Relaxed surfaces of TiCoSbO6 (Cmm2)

Miller indices refer to the conventional cell with roughly a = 6.4 Å, b = 6.4 Å, c = 9.1 Å. A slab's termination, or an adsorbate's site, needn't be the most stable one. Unless it was free, the lattice is the bulk crystal's, which may come from another functional.

A (100) slab with NH3 added as an adsorbate (6 Co, 3 H, 1 N, 36 O, 6 Sb and 6 Ti atoms, net moment 8 μB), relaxed in r2SCAN+U with the first 18 atoms held:
58
Lattice="6.3552 0 0 0 9.0663 0 0 0 23.7048" pbc="T T F"
O 6.34 2.954 6.08
O 6.345 5.933 6.12
O 6.352 8.995 6.065
Ti 6.348 1.453 7.097
O 2.007 4.44 7.145
O 1.984 1.423 7.187
O 4.36 1.426 7.201
O 4.333 4.441 7.152
O 1.996 7.486 7.192
O 4.346 7.49 7.183
Co 3.169 2.941 7.31
Co 3.17 5.954 7.259
Sb 6.348 7.483 7.295
Sb 6.349 4.421 7.369
Ti 3.172 9.056 7.506
O 6.353 8.968 8.611
O 6.346 2.929 8.652
O 6.349 5.974 8.676
O 3.177 2.965 9.324
O 3.181 5.959 9.33
O 3.177 8.986 9.33
Ti 0.009 0.033 10.617
O 1.249 1.448 10.573
O 5.1 1.434 10.594
Ti 3.178 1.571 10.56
Co 6.35 2.96 10.612
O 1.205 4.467 10.623
Sb 3.175 4.452 10.631
O 5.143 4.466 10.634
Co 6.354 5.961 10.619
O 1.236 7.479 10.601
Sb 3.176 7.45 10.62
O 5.117 7.485 10.629
O 3.159 9.021 11.844
O 3.161 2.915 11.865
O 3.167 5.969 11.952
O 6.342 2.901 12.576
O 0.015 5.985 12.562
O 0.066 8.999 12.587
Ti 3.199 0.004 13.674
Co 3.152 2.913 13.849
Sb 6.346 4.41 13.847
O 4.325 4.417 13.928
Co 3.18 5.949 13.935
Sb 0.024 7.514 13.91
O 4.368 1.427 14
O 1.961 4.362 14.029
O 2.019 7.503 14.021
O 4.412 7.626 13.958
O 1.989 1.434 14.074
Ti 0.006 1.472 14.135
O 6.307 5.948 15.111
O 6.281 2.959 15.171
O 0.039 9.01 15.169
N 3.427 5.954 15.936
H 4.442 5.941 16.065
H 3.007 5.122 16.334
H 3.018 6.776 16.364

A (100) slab (6 Co, 36 O, 6 Sb and 6 Ti atoms, net moment 8 μB), relaxed in r2SCAN+U with the first 18 atoms held:
54
Lattice="6.3552 0 0 0 9.0663 0 0 0 23.7048" pbc="T T F"
O 6.34 2.954 6.08
O 6.345 5.933 6.12
O 6.352 8.995 6.065
Ti 6.348 1.453 7.097
O 2.007 4.44 7.145
O 1.984 1.423 7.187
O 4.36 1.426 7.201
O 4.333 4.441 7.152
O 1.996 7.486 7.192
O 4.346 7.49 7.183
Co 3.169 2.941 7.31
Co 3.17 5.954 7.259
Sb 6.348 7.483 7.295
Sb 6.349 4.421 7.369
Ti 3.172 9.056 7.506
O 6.353 8.968 8.611
O 6.346 2.929 8.652
O 6.349 5.974 8.676
O 3.166 2.938 9.327
O 3.17 5.96 9.29
O 3.171 8.999 9.334
Ti 6.351 0.021 10.608
O 1.246 1.437 10.608
O 5.095 1.435 10.607
Ti 3.173 1.572 10.602
Co 6.349 2.966 10.608
O 1.2 4.469 10.604
Sb 3.171 4.454 10.594
O 5.142 4.468 10.601
Co 6.348 5.959 10.604
Sb 3.17 7.445 10.593
O 1.227 7.477 10.598
O 5.114 7.477 10.596
O 3.167 2.946 11.877
O 3.172 5.962 11.882
O 3.172 8.994 11.866
O 6.348 5.97 12.532
O 6.346 2.925 12.575
O 6.35 8.963 12.589
Ti 3.171 9.05 13.696
Co 3.169 2.933 13.874
Sb 6.35 4.421 13.854
Co 3.171 5.942 13.914
Sb 6.347 7.48 13.913
O 1.985 1.414 14.02
O 4.358 1.415 14.011
O 2.012 4.448 14.04
O 4.331 4.447 14.032
O 1.996 7.475 13.999
O 4.344 7.478 14.011
Ti 6.348 1.457 14.121
O 6.346 2.951 15.143
O 6.346 5.933 15.095
O 6.35 8.993 15.142
